Relaxed point defects in Si12C11 (C222)

Each is one defect in a periodic cell, named by the atoms that it adds and removes. Nearby atoms may have rearranged, and its site needn't be the most stable one. Unless it was free, the lattice is the bulk crystal's, which may come from another functional.

One Si vacancy (C88Si95, net moment 2 μB), relaxed in r2SCAN:
183
Lattice="0 0 -8.726 0 -8.7235 4.363 -26.1104 2.1809 0" pbc="T T T"
Si -7.619 -1.087 -7.636
Si -3.263 -1.088 -7.633
Si -25.022 1.089 -7.635
Si -20.668 1.087 -7.636
Si -16.321 1.117 -7.62
C -21.76 -2.185 -6.547
C -17.425 -2.19 -6.545
C -10.878 -2.182 -6.538
C -6.53 -2.174 -6.542
C -2.176 -2.179 -6.543
C -23.934 -0.002 -6.545
C -19.583 -0.008 -6.545
C -15.241 -0.002 -6.542
C -8.695 0.009 -6.543
C -4.351 0.003 -6.542
C 0 0 -6.544
Si -1.087 -5.451 -5.453
Si -9.785 -5.429 -5.469
Si -5.44 -5.447 -5.452
Si -22.845 -3.275 -5.454
Si -18.501 -3.283 -5.451
Si -3.264 -3.268 -5.451
Si -25.022 -1.092 -5.454
Si -20.672 -1.097 -5.456
Si -16.333 -1.108 -5.48
Si -9.793 -1.059 -5.467
Si -5.44 -1.084 -5.452
Si -1.087 -1.09 -5.453
Si -22.845 1.087 -5.454
Si -18.496 1.081 -5.451
Si -14.206 -3.359 -5.384
Si -7.615 -3.261 -5.447
Si -11.877 -3.024 -5.191
Si -14.202 0.851 -5.231
C -15.302 -6.617 -4.428
C -23.934 -6.545 -4.363
C -19.581 -6.548 -4.365
C -8.719 -6.537 -4.359
C -4.354 -6.54 -4.361
C 0 -6.543 -4.363
C -21.758 -4.366 -4.363
C -17.395 -4.364 -4.373
C -10.854 -4.351 -4.36
C -6.528 -4.357 -4.36
C -2.176 -4.36 -4.362
C -23.934 -2.183 -4.364
C -19.584 -2.185 -4.365
C -15.206 -2.193 -4.383
C -8.719 -2.171 -4.359
C -4.354 -2.177 -4.361
C 0 -2.181 -4.363
C -21.758 -0.004 -4.364
C -17.387 -0.006 -4.359
C -10.882 0.01 -4.363
C -6.529 0.006 -4.36
C -2.176 0.001 -4.362
Si -11.931 -5.657 -3.517
Si -11.906 -1.322 -3.494
Si -14.189 -0.841 -3.507
Si -9.804 -7.638 -3.252
Si -5.44 -7.63 -3.268
Si -1.087 -7.632 -3.271
Si -22.846 -5.455 -3.272
Si -18.492 -5.456 -3.278
Si -7.614 -5.451 -3.272
Si -3.264 -5.45 -3.271
Si -25.022 -3.273 -3.272
Si -20.669 -3.274 -3.272
Si -16.294 -3.301 -3.267
Si -5.44 -3.268 -3.268
Si -1.088 -3.271 -3.271
Si -22.846 -1.093 -3.273
Si -18.492 -1.095 -3.277
Si -7.615 -1.086 -3.271
Si -3.264 -1.088 -3.271
Si -25.022 1.089 -3.272
Si -20.67 1.086 -3.272
Si -9.78 -3.282 -3.245
Si -16.312 1.11 -3.247
C -17.432 -6.553 -2.18
C -21.758 -6.547 -2.183
C -10.883 -6.516 -2.184
C -6.529 -6.539 -2.178
C -2.176 -6.541 -2.18
C -23.935 -4.364 -2.182
C -19.58 -4.367 -2.184
C -8.682 -4.355 -2.176
C -4.351 -4.359 -2.18
C 0 -4.362 -2.181
C -21.759 -2.184 -2.183
C -17.41 -2.192 -2.202
C -10.876 -2.177 -2.176
C -6.528 -2.175 -2.178
C -2.176 -2.18 -2.18
C -23.935 -0.002 -2.182
C -19.579 -0.003 -2.184
C -15.222 -0.018 -2.182
C -8.69 0.006 -2.176
C -4.351 0.003 -2.18
C 0 0 -2.181
C -15.291 -4.331 -2.148
Si -7.619 -7.623 -1.083
Si -3.263 -7.63 -1.089
Si -25.022 -5.453 -1.09
Si -20.668 -5.458 -1.093
Si -16.308 -5.481 -1.13
Si -1.087 -5.451 -1.09
Si -9.794 -5.421 -1.106
Si -5.439 -5.447 -1.089
Si -22.846 -3.274 -1.091
Si -18.485 -3.283 -1.095
Si -7.614 -3.26 -1.082
Si -3.264 -3.269 -1.089
Si -25.022 -1.092 -1.09
Si -20.667 -1.095 -1.094
Si -16.316 -1.128 -1.113
Si -9.798 -1.059 -1.102
Si -5.439 -1.085 -1.089
Si -1.088 -1.09 -1.09
Si -22.846 1.087 -1.091
Si -18.486 1.083 -1.088
Si -11.914 -7.376 -0.866
Si -14.2 -3.548 -0.896
Si -11.918 -3.026 -0.859
Si -14.203 0.85 -0.85
C -23.935 -6.545 -0.001
C -19.584 -6.549 0.001
C -15.23 -6.549 0.004
C -8.725 -6.536 0.005
C -4.353 -6.539 0.002
C 0 -6.543 0.001
C -21.758 -4.367 -0.002
C -17.394 -4.375 0.006
C -10.879 -4.354 0.005
C -6.527 -4.357 0.003
C -2.176 -4.36 0.001
C -23.934 -2.183 -0.001
C -19.581 -2.19 -0.006
C -15.227 -2.195 -0.002
C -8.724 -2.173 0.004
C -4.353 -2.178 0.002
C 0 -2.181 0
C -21.756 -0.004 -0.001
C -17.395 -0.02 -0.003
C -10.89 0.01 0.009
C -6.529 0.005 0.003
C -2.176 0.001 0.001
Si -14.19 -5.216 0.844
Si -11.906 -5.692 0.863
Si -11.913 -1.337 0.865
Si -14.208 -0.874 0.882
Si -9.796 -7.649 1.114
Si -5.439 -7.63 1.094
Si -1.088 -7.632 1.092
Si -22.846 -5.456 1.09
Si -18.496 -5.455 1.089
Si -7.614 -5.452 1.089
Si -3.264 -5.45 1.093
Si -25.022 -3.272 1.091
Si -20.671 -3.277 1.088
Si -16.329 -3.254 1.094
Si -9.791 -3.291 1.112
Si -5.44 -3.268 1.095
Si -1.087 -3.271 1.092
Si -22.845 -1.093 1.09
Si -18.5 -1.095 1.082
C -21.76 -6.547 2.181
C -17.414 -6.536 2.182
C -10.881 -6.537 2.191
C -6.528 -6.539 2.184
C -2.176 -6.541 2.183
C -23.934 -4.364 2.181
C -19.587 -4.367 2.18
C -15.205 -4.357 2.187
C -8.684 -4.357 2.183
C -4.352 -4.358 2.184
C 0 -4.362 2.182
Si -7.615 -7.624 3.28
Si -3.264 -7.63 3.274
Si -25.022 -5.454 3.273
Si -20.671 -5.459 3.271
Si -16.301 -5.472 3.288
Si -11.924 -7.376 3.518
